Relaxed structures from a DFT study of Re on Cu's site at the top of the slip by 1/6[11-2] on (111) in Cu (Fm-3m)

They can include metastable forms and reference structures, such as a clean host or a free molecule. Learned potentials proposed many of the starting structures, and made any amorphous part.

A guest at one site (Cu131Re), relaxed in r2SCAN with the slip held:
132
Lattice="7.5852 -4.3793 0 0 8.7586 0 -0.5942 -0.343 22.775" pbc="T T T"
Cu 6.322 -3.647 0.993
Cu 2.528 -1.458 0.991
Cu 5.056 -1.459 0.993
Cu 1.264 0.73 0.995
Cu 3.793 0.729 0.993
Cu 6.32 0.731 0.994
Cu 0.002 2.918 0.991
Cu 2.527 2.92 0.993
Cu 5.055 2.918 0.99
Cu 1.264 5.109 0.993
Cu 3.793 5.108 0.994
Cu 0.002 7.298 0.993
Cu 6.318 3.648 3.05
Cu 5.057 -2.919 3.059
Cu 1.264 -0.73 3.058
Cu 3.793 -0.731 3.057
Cu 6.324 -0.731 3.051
Cu 0 1.46 3.058
Cu 2.529 1.46 3.051
Cu 5.056 1.46 3.056
Cu 3.792 3.649 3.056
Cu 1.263 3.65 3.057
Cu 0.001 5.839 3.059
Cu 2.529 5.842 3.051
Cu 3.793 -2.185 5.122
Cu 6.324 -2.19 5.123
Cu -0.005 -0.003 5.116
Cu 2.529 0 5.114
Cu 5.062 -0.004 5.115
Cu 1.265 2.19 5.114
Cu 3.792 2.189 5.116
Cu 6.317 2.187 5.118
Cu 0.004 4.377 5.122
Cu 2.528 4.386 5.115
Cu 5.052 4.377 5.118
Cu 1.265 6.572 5.123
Cu 6.311 -3.655 7.18
Cu 2.529 -1.456 7.189
Cu 5.064 -1.46 7.187
Cu 1.258 0.726 7.175
Cu 3.801 0.723 7.174
Cu 6.33 0.723 7.18
Cu 0.003 2.918 7.189
Cu 2.527 2.93 7.174
Cu 5.055 2.918 7.181
Cu 1.267 5.115 7.187
Cu 3.792 5.121 7.18
Cu -0.01 7.293 7.18
Cu 1.24 -0.754 9.249
Cu -0.033 1.451 9.249
Cu 5.093 1.452 9.243
Cu 3.804 3.685 9.243
Cu 5.054 -2.917 9.254
Cu 3.807 -0.746 9.274
Cu 6.326 -0.734 9.257
Re 2.539 1.466 9.295
Cu 6.31 3.643 9.252
Cu 1.258 3.67 9.274
Cu 0.001 5.836 9.254
Cu 2.527 5.846 9.257
Cu 4.475 -1.822 11.392
Cu 6.994 -1.795 11.386
Cu 0.692 0.4 11.366
Cu 3.21 0.354 11.442
Cu 5.725 0.383 11.385
Cu 1.912 2.603 11.442
Cu 4.437 2.561 11.354
Cu 6.992 2.583 11.376
Cu 0.66 4.787 11.392
Cu 3.194 4.766 11.385
Cu 5.732 4.764 11.376
Cu 1.943 6.954 11.386
Cu 6.993 -3.263 13.446
Cu 6.986 1.123 13.448
Cu 5.723 3.304 13.43
Cu 4.466 5.489 13.448
Cu 0.671 7.688 13.446
Cu 3.205 -1.087 13.476
Cu 5.727 -1.071 13.451
Cu 1.932 1.116 13.468
Cu 4.466 1.119 13.463
Cu 0.661 3.319 13.476
Cu 3.202 3.308 13.463
Cu 1.936 5.495 13.451
Cu 5.725 -2.53 15.512
Cu 1.932 -0.345 15.519
Cu 4.462 -0.342 15.522
Cu 6.984 -0.337 15.525
Cu 0.668 1.846 15.519
Cu 3.198 1.846 15.525
Cu 5.729 1.853 15.512
Cu 1.935 4.035 15.522
Cu 4.469 4.036 15.512
Cu 6.991 4.036 15.51
Cu 0.671 6.223 15.512
Cu 3.2 6.217 15.525
Cu 4.462 -1.802 17.582
Cu 6.991 -1.803 17.578
Cu 0.668 0.386 17.58
Cu 3.198 0.386 17.583
Cu 5.725 0.392 17.583
Cu 1.933 2.577 17.583
Cu 4.464 2.577 17.578
Cu 6.993 2.576 17.576
Cu 0.67 4.765 17.582
Cu 3.202 4.762 17.583
Cu 5.727 4.768 17.576
Cu 1.934 6.956 17.578
Cu 6.99 -3.263 19.643
Cu 3.196 -1.073 19.646
Cu 5.728 -1.071 19.639
Cu 1.933 1.116 19.641
Cu 4.461 1.119 19.646
Cu 6.992 1.117 19.643
Cu 0.669 3.304 19.646
Cu 3.2 3.304 19.646
Cu 5.728 3.307 19.638
Cu 1.936 5.496 19.639
Cu 4.463 5.497 19.643
Cu 0.67 7.685 19.643
Cu 5.726 -2.53 21.704
Cu 1.933 -0.342 21.705
Cu 4.463 -0.343 21.703
Cu 6.989 -0.343 21.707
Cu 0.671 1.845 21.705
Cu 3.196 1.845 21.707
Cu 5.728 1.848 21.705
Cu 1.934 4.036 21.703
Cu 4.465 4.037 21.705
Cu 6.991 4.036 21.705
Cu 0.672 6.224 21.704
Cu 3.198 6.224 21.707

A guest at one site (Cu131Re), relaxed in r2SCAN with the slip held:
132
Lattice="7.5852 -4.3793 0 0 8.7586 0 -0.5942 -0.343 22.775" pbc="T T T"
Cu 6.321 -3.651 0.992
Cu 2.529 -1.46 0.992
Cu 5.061 -1.462 0.985
Cu 1.265 0.731 0.985
Cu 3.793 0.73 0.991
Cu 6.321 0.729 0.993
Cu 0 2.92 0.992
Cu 2.529 2.92 0.991
Cu 5.053 2.917 0.985
Cu 1.264 5.113 0.985
Cu 3.792 5.109 0.993
Cu -0.001 7.299 0.992
Cu 1.264 -0.73 3.048
Cu 3.8 -0.734 3.047
Cu 0 1.46 3.048
Cu 2.529 1.46 3.049
Cu 6.313 3.645 3.049
Cu 1.264 3.658 3.047
Cu 5.06 -2.922 3.057
Cu 6.325 -0.731 3.057
Cu 5.054 1.457 3.056
Cu 3.789 3.648 3.056
Cu 0 5.843 3.057
Cu 2.529 5.843 3.057
Cu 3.8 -2.193 5.12
Cu 6.322 -2.191 5.122
Cu -0.014 -0.008 5.103
Cu 2.542 -0.008 5.102
Cu 5.065 -0.004 5.12
Cu 1.264 2.205 5.102
Cu 3.792 2.189 5.121
Cu 6.313 2.185 5.12
Cu 0.001 4.388 5.12
Cu 2.529 4.388 5.12
Cu 5.049 4.375 5.12
Cu 1.264 6.57 5.122
Cu 6.294 -3.649 7.194
Cu 2.543 -1.482 7.194
Cu 5.058 -1.46 7.192
Re 1.263 0.729 7.197
Cu 3.819 0.729 7.19
Cu 6.322 0.728 7.19
Cu -0.012 2.943 7.194
Cu 2.541 2.943 7.19
Cu 5.056 2.919 7.19
Cu 1.265 5.11 7.192
Cu 3.791 5.111 7.19
Cu -0.013 7.275 7.194
Cu 5.047 -2.916 9.263
Cu 1.262 -0.744 9.29
Cu 3.791 -0.729 9.265
Cu 6.313 -0.73 9.267
Cu -0.013 1.465 9.29
Cu 2.551 1.473 9.284
Cu 5.068 1.463 9.26
Cu 1.265 3.648 9.265
Cu 6.318 3.648 9.262
Cu 3.801 3.658 9.26
Cu -0.002 5.829 9.263
Cu 2.524 5.832 9.267
Cu 4.463 -1.803 11.382
Cu 6.985 -1.795 11.402
Cu 0.67 0.387 11.398
Cu 3.199 0.384 11.398
Cu 5.724 0.389 11.384
Cu 1.932 2.579 11.398
Cu 4.461 2.576 11.375
Cu 6.995 2.577 11.386
Cu 0.67 4.766 11.382
Cu 3.198 4.763 11.384
Cu 5.729 4.77 11.386
Cu 1.938 6.947 11.402
Cu 6.991 1.115 13.45
Cu 5.725 3.305 13.447
Cu 4.461 5.497 13.45
Cu 6.992 -3.263 13.454
Cu 3.2 -1.074 13.454
Cu 5.721 -1.07 13.459
Cu 1.934 1.116 13.458
Cu 4.465 1.12 13.451
Cu 0.67 3.309 13.454
Cu 3.202 3.307 13.451
Cu 1.934 5.49 13.459
Cu 0.67 7.686 13.454
Cu 5.727 -2.534 15.512
Cu 1.935 -0.344 15.516
Cu 4.461 -0.339 15.518
Cu 6.991 -0.345 15.517
Cu 0.67 1.847 15.516
Cu 3.199 1.847 15.513
Cu 5.728 1.846 15.514
Cu 1.937 4.033 15.518
Cu 4.463 4.038 15.514
Cu 6.989 4.035 15.513
Cu 0.669 6.226 15.512
Cu 3.197 6.227 15.517
Cu 4.464 -1.802 17.574
Cu 6.99 -1.804 17.579
Cu 0.669 0.386 17.573
Cu 3.197 0.388 17.58
Cu 5.728 0.387 17.579
Cu 1.935 2.575 17.58
Cu 4.463 2.577 17.574
Cu 6.991 2.576 17.578
Cu 0.672 4.767 17.574
Cu 3.199 4.767 17.579
Cu 5.727 4.766 17.578
Cu 1.932 6.955 17.579
Cu 6.993 -3.264 19.639
Cu 3.199 -1.073 19.637
Cu 5.725 -1.073 19.642
Cu 1.932 1.115 19.64
Cu 4.463 1.118 19.64
Cu 6.993 1.115 19.639
Cu 0.67 3.307 19.637
Cu 3.2 3.306 19.64
Cu 5.727 3.306 19.64
Cu 1.933 5.494 19.642
Cu 4.462 5.498 19.639
Cu 0.67 7.688 19.639
Cu 5.729 -2.534 21.7
Cu 1.935 -0.344 21.703
Cu 4.462 -0.342 21.703
Cu 6.991 -0.344 21.703
Cu 0.67 1.848 21.703
Cu 3.196 1.845 21.699
Cu 5.728 1.846 21.703
Cu 1.935 4.035 21.703
Cu 4.463 4.038 21.703
Cu 6.99 4.036 21.703
Cu 0.67 6.228 21.7
Cu 3.198 6.226 21.703

A guest at one site (Cu131Re), relaxed in r2SCAN with the slip held:
132
Lattice="7.5852 -4.3793 0 0 8.7586 0 -0.5942 -0.343 22.775" pbc="T T T"
Cu 6.32 -3.649 0.982
Cu 2.536 -1.464 0.982
Cu 5.06 -1.461 0.991
Cu 1.265 0.73 0.984
Cu 3.79 0.728 0.99
Cu 6.32 0.733 0.99
Cu 0 2.928 0.982
Cu 2.525 2.918 0.99
Cu 5.05 2.916 0.983
Cu 1.265 5.112 0.991
Cu 3.795 5.107 0.99
Cu 0 7.298 0.982
Cu 1.278 -0.739 3.036
Cu -0.001 1.476 3.036
Cu 6.307 3.642 3.036
Cu 5.056 -2.92 3.056
Cu 3.8 -0.733 3.055
Cu 6.321 -0.722 3.055
Cu 2.528 1.46 3.056
Cu 5.05 1.455 3.055
Cu 3.785 3.646 3.055
Cu 1.265 3.658 3.055
Cu -0.001 5.839 3.056
Cu 2.535 5.835 3.055
Cu 3.793 -2.19 5.127
Cu 6.307 -2.166 5.128
Re 0 0 5.127
Cu 2.556 -0.001 5.127
Cu 5.057 0 5.127
Cu 1.278 2.214 5.127
Cu 3.792 2.189 5.127
Cu 6.307 2.166 5.128
Cu 0 4.38 5.127
Cu 2.528 4.38 5.127
Cu 5.029 4.379 5.128
Cu 1.278 6.545 5.128
Cu 6.307 -3.641 7.218
Cu 2.529 -1.459 7.199
Cu 5.05 -1.456 7.2
Cu 1.278 0.738 7.218
Cu 3.8 0.734 7.199
Cu 6.32 0.721 7.199
Cu 0.001 2.92 7.199
Cu 2.535 2.924 7.199
Cu 5.056 2.919 7.198
Cu 1.264 5.101 7.2
Cu 3.785 5.113 7.199
Cu 0 7.283 7.218
Cu 5.05 -2.917 9.274
Cu 1.265 -0.73 9.273
Cu 3.791 -0.729 9.265
Cu 6.32 -0.733 9.265
Cu 0 1.46 9.273
Cu 2.536 1.464 9.271
Cu 5.06 1.461 9.264
Cu 1.264 3.648 9.265
Cu 6.32 3.649 9.272
Cu 3.795 3.652 9.264
Cu -0.001 5.831 9.274
Cu 2.525 5.84 9.265
Cu 4.459 -1.8 11.392
Cu 6.99 -1.801 11.388
Cu 0.67 0.387 11.39
Cu 3.2 0.387 11.386
Cu 5.727 0.385 11.385
Cu 1.935 2.578 11.386
Cu 4.461 2.576 11.387
Cu 6.992 2.578 11.387
Cu 0.67 4.762 11.392
Cu 3.197 4.767 11.385
Cu 5.729 4.767 11.387
Cu 1.935 6.954 11.388
Cu 1.935 1.117 13.448
Cu 6.99 1.118 13.447
Cu 5.726 3.306 13.449
Cu 4.463 5.495 13.447
Cu 6.991 -3.261 13.451
Cu 3.197 -1.071 13.453
Cu 5.727 -1.074 13.452
Cu 4.464 1.116 13.451
Cu 0.671 3.304 13.453
Cu 3.198 3.308 13.451
Cu 1.933 5.496 13.452
Cu 0.671 7.685 13.451
Cu 5.726 -2.534 15.514
Cu 1.933 -0.342 15.514
Cu 4.463 -0.344 15.514
Cu 6.992 -0.342 15.509
Cu 0.671 1.845 15.514
Cu 3.199 1.847 15.51
Cu 5.727 1.847 15.513
Cu 1.934 4.037 15.514
Cu 4.463 4.036 15.513
Cu 6.991 4.036 15.509
Cu 0.668 6.226 15.514
Cu 3.2 6.226 15.509
Cu 4.461 -1.803 17.576
Cu 6.991 -1.803 17.572
Cu 0.668 0.386 17.575
Cu 3.199 0.388 17.575
Cu 5.728 0.386 17.574
Cu 1.936 2.577 17.575
Cu 4.463 2.576 17.574
Cu 6.991 2.578 17.574
Cu 0.669 4.765 17.576
Cu 3.198 4.768 17.574
Cu 5.728 4.765 17.574
Cu 1.934 6.956 17.572
Cu 6.991 -3.262 19.638
Cu 3.197 -1.072 19.637
Cu 5.727 -1.074 19.637
Cu 1.932 1.116 19.634
Cu 4.464 1.117 19.637
Cu 6.991 1.119 19.635
Cu 0.67 3.305 19.637
Cu 3.199 3.308 19.637
Cu 5.727 3.306 19.638
Cu 1.933 5.496 19.637
Cu 4.464 5.495 19.635
Cu 0.671 7.685 19.638
Cu 5.726 -2.532 21.701
Cu 1.935 -0.343 21.701
Cu 4.462 -0.343 21.701
Cu 6.991 -0.34 21.695
Cu 0.67 1.847 21.701
Cu 3.195 1.845 21.694
Cu 5.726 1.847 21.701
Cu 1.934 4.036 21.701
Cu 4.462 4.036 21.701
Cu 6.992 4.037 21.695
Cu 0.671 6.225 21.701
Cu 3.201 6.224 21.695

A guest at one site (Cu131Re), relaxed in r2SCAN with the slip held:
132
Lattice="7.5852 -4.3793 0 0 8.7586 0 -0.5942 -0.343 22.775" pbc="T T T"
Cu 6.293 -3.649 0.998
Cu 2.542 -1.484 0.997
Cu 5.057 -1.46 0.997
Re 1.264 0.73 0.997
Cu 3.82 0.729 0.996
Cu 6.321 0.73 0.997
Cu -0.014 2.944 0.997
Cu 2.542 2.944 0.996
Cu 5.057 2.92 0.997
Cu 1.264 5.109 0.997
Cu 3.792 5.109 0.997
Cu -0.014 7.275 0.998
Cu 5.049 -2.916 3.069
Cu 1.265 -0.746 3.089
Cu 3.793 -0.729 3.069
Cu 6.314 -0.726 3.07
Cu -0.014 1.468 3.089
Cu 2.542 1.468 3.088
Cu 5.064 1.464 3.069
Cu 1.265 3.649 3.069
Cu 6.321 3.649 3.068
Cu 3.8 3.654 3.069
Cu -0.001 5.831 3.069
Cu 2.528 5.831 3.07
Cu 3.79 -2.189 5.134
Cu 6.314 -2.186 5.142
Cu -0.001 -0.001 5.14
Cu 2.529 0 5.142
Cu 5.055 0.002 5.134
Cu 1.264 2.19 5.142
Cu 3.799 2.194 5.141
Cu 6.324 2.191 5.134
Cu -0.001 4.376 5.134
Cu 2.529 4.377 5.134
Cu 5.059 4.382 5.134
Cu 1.264 6.561 5.142
Cu 6.321 -3.65 7.198
Cu 2.529 -1.46 7.198
Cu 5.054 -1.458 7.204
Cu 1.263 0.729 7.203
Cu 3.793 0.731 7.197
Cu 6.321 0.73 7.198
Cu 0 2.92 7.198
Cu 2.529 2.919 7.197
Cu 5.06 2.921 7.204
Cu 1.264 5.106 7.204
Cu 3.793 5.109 7.198
Cu 0 7.299 7.198
Cu 5.058 -2.92 9.262
Cu 1.265 -0.731 9.262
Cu 3.791 -0.729 9.265
Cu 6.322 -0.73 9.263
Cu -0.001 1.461 9.262
Cu 2.529 1.46 9.262
Cu 5.056 1.458 9.262
Cu 1.264 3.647 9.265
Cu 3.791 3.65 9.262
Cu 6.323 3.651 9.266
Cu 0 5.84 9.262
Cu 2.529 5.84 9.263
Cu 4.464 -1.802 11.378
Cu 6.99 -1.804 11.383
Cu 0.67 0.387 11.378
Cu 3.197 0.388 11.383
Cu 5.727 0.386 11.382
Cu 1.935 2.575 11.383
Cu 4.463 2.577 11.379
Cu 6.991 2.576 11.383
Cu 0.671 4.767 11.378
Cu 3.198 4.767 11.382
Cu 5.726 4.766 11.383
Cu 1.933 6.956 11.383
Cu 6.993 -3.264 13.445
Cu 3.198 -1.073 13.442
Cu 5.725 -1.073 13.446
Cu 1.932 1.115 13.445
Cu 4.463 1.118 13.445
Cu 6.992 1.115 13.444
Cu 0.67 3.306 13.442
Cu 3.2 3.307 13.445
Cu 5.727 3.306 13.445
Cu 1.933 5.495 13.446
Cu 4.462 5.498 13.444
Cu 0.67 7.688 13.445
Cu 5.728 -2.534 15.504
Cu 1.935 -0.344 15.507
Cu 4.461 -0.342 15.507
Cu 6.991 -0.344 15.507
Cu 0.67 1.848 15.507
Cu 3.197 1.846 15.504
Cu 5.728 1.847 15.507
Cu 1.934 4.035 15.507
Cu 4.463 4.038 15.507
Cu 6.991 4.036 15.508
Cu 0.67 6.228 15.504
Cu 3.197 6.226 15.507
Cu 4.466 -1.804 17.564
Cu 6.991 -1.802 17.57
Cu 0.671 0.387 17.565
Cu 3.199 0.387 17.57
Cu 5.727 0.387 17.57
Cu 1.935 2.577 17.57
Cu 4.46 2.575 17.564
Cu 6.99 2.576 17.571
Cu 0.67 4.769 17.564
Cu 3.198 4.766 17.57
Cu 5.726 4.766 17.571
Cu 1.935 6.955 17.57
Cu 6.99 -3.262 19.627
Cu 3.206 -1.077 19.627
Cu 5.73 -1.074 19.635
Cu 1.935 1.117 19.628
Cu 4.46 1.114 19.634
Cu 6.99 1.119 19.634
Cu 0.67 3.315 19.627
Cu 3.195 3.305 19.634
Cu 5.72 3.302 19.627
Cu 1.935 5.499 19.635
Cu 4.465 5.494 19.634
Cu 0.67 7.685 19.627
Cu 5.727 -2.533 21.7
Cu 1.948 -0.351 21.68
Cu 4.47 -0.347 21.699
Cu 6.991 -0.335 21.699
Cu 3.199 1.847 21.701
Cu 5.72 1.842 21.699
Cu 0.67 1.863 21.68
Cu 1.935 4.045 21.699
Cu 4.455 4.032 21.699
Cu 6.977 4.028 21.68
Cu 0.669 6.226 21.7
Cu 3.205 6.222 21.699

A guest at one site (Cu131Re), relaxed in r2SCAN with the slip held:
132
Lattice="7.5852 -4.3793 0 0 8.7586 0 -0.5942 -0.343 22.775" pbc="T T T"
Cu 6.328 -3.645 1.004
Cu 2.528 -1.468 1.004
Cu 5.057 -1.468 1.004
Cu 1.264 0.73 1.003
Cu 3.793 0.714 1.023
Cu 6.321 0.73 1.003
Cu -0.008 2.923 1.004
Cu 2.514 2.928 1.023
Cu 5.071 2.927 1.023
Cu 1.257 5.113 1.004
Cu 3.793 5.109 1.003
Cu 0.007 7.303 1.004
Cu 5.057 -2.922 3.069
Cu 1.267 -0.729 3.069
Cu 3.793 -0.738 3.077
Cu 6.318 -0.729 3.069
Cu 0.003 1.462 3.069
Cu 2.528 1.459 3.075
Cu 5.057 1.459 3.077
Cu 1.257 3.654 3.077
Cu 3.792 3.65 3.077
Cu 6.328 3.653 3.076
Cu -0.002 5.841 3.069
Cu 2.528 5.836 3.069
Cu 3.793 -2.193 5.139
Cu 6.321 -2.189 5.133
Cu 0.003 0.002 5.14
Cu 2.528 0 5.133
Cu 5.057 -0.001 5.133
Cu 1.264 2.19 5.133
Cu 3.792 2.189 5.139
Cu 6.321 2.19 5.133
Cu -0.003 4.381 5.139
Cu 2.528 4.38 5.133
Cu 5.057 4.379 5.133
Cu 1.265 6.569 5.133
Cu 6.319 -3.649 7.196
Cu 2.528 -1.458 7.196
Cu 5.057 -1.459 7.196
Cu 1.266 0.731 7.199
Cu 3.793 0.729 7.196
Cu 6.319 0.731 7.198
Cu 0.001 2.919 7.196
Cu 2.528 2.92 7.196
Cu 5.057 2.92 7.195
Cu 1.265 5.109 7.196
Cu 3.793 5.107 7.198
Cu -0.001 7.297 7.196
Cu 5.056 -2.919 9.26
Cu 1.263 -0.73 9.26
Cu 3.792 -0.73 9.262
Cu 6.323 -0.73 9.258
Cu -0.001 1.459 9.26
Cu 2.531 1.461 9.26
Cu 5.056 1.461 9.26
Cu 1.264 3.649 9.262
Cu 3.793 3.648 9.26
Cu 6.321 3.649 9.26
Cu 0 5.838 9.26
Cu 2.529 5.841 9.258
Cu 4.462 -1.804 11.38
Cu 6.991 -1.801 11.378
Cu 0.67 0.387 11.378
Cu 3.198 0.388 11.378
Cu 5.727 0.387 11.376
Cu 1.935 2.576 11.378
Cu 4.46 2.575 11.378
Cu 6.992 2.577 11.378
Cu 0.668 4.766 11.38
Cu 3.198 4.766 11.376
Cu 5.728 4.767 11.378
Cu 1.935 6.955 11.378
Cu 6.992 -3.261 13.442
Cu 3.198 -1.071 13.44
Cu 5.726 -1.073 13.442
Cu 1.934 1.117 13.443
Cu 4.463 1.116 13.442
Cu 6.99 1.118 13.442
Cu 0.672 3.305 13.44
Cu 3.198 3.307 13.442
Cu 5.725 3.305 13.439
Cu 1.934 5.495 13.442
Cu 4.463 5.495 13.442
Cu 0.672 7.685 13.442
Cu 5.726 -2.533 15.505
Cu 1.934 -0.343 15.505
Cu 4.463 -0.344 15.505
Cu 6.994 -0.345 15.499
Cu 0.67 1.846 15.505
Cu 3.199 1.847 15.5
Cu 5.727 1.847 15.505
Cu 1.934 4.037 15.505
Cu 4.463 4.036 15.505
Cu 6.988 4.035 15.499
Cu 0.67 6.226 15.505
Cu 3.198 6.229 15.499
Cu 4.463 -1.8 17.569
Cu 6.993 -1.805 17.569
Cu 0.663 0.383 17.562
Cu 3.199 0.386 17.562
Cu 5.734 0.383 17.561
Cu 1.934 2.577 17.562
Cu 4.463 2.577 17.563
Cu 6.988 2.574 17.569
Cu 0.673 4.765 17.569
Cu 3.198 4.774 17.561
Cu 5.724 4.765 17.569
Cu 1.934 6.959 17.569
Cu 6.984 -3.266 19.634
Cu 3.198 -1.073 19.635
Cu 5.734 -1.077 19.634
Cu 1.92 1.109 19.615
Cu 4.477 1.108 19.615
Cu 6.999 1.113 19.634
Cu 0.67 3.306 19.635
Cu 3.198 3.323 19.615
Cu 5.727 3.307 19.635
Cu 1.934 5.504 19.634
Cu 4.463 5.505 19.634
Cu 0.663 7.681 19.634
Cu 5.727 -2.532 21.707
Cu 1.921 -0.367 21.707
Cu 4.477 -0.367 21.707
Cu 6.991 -0.343 21.707
Cu 0.642 1.847 21.707
Re 3.198 1.847 21.707
Cu 5.754 1.846 21.706
Cu 6.991 4.036 21.707
Cu 1.92 4.06 21.707
Cu 4.476 4.06 21.706
Cu 0.67 6.226 21.707
Cu 3.198 6.226 21.707
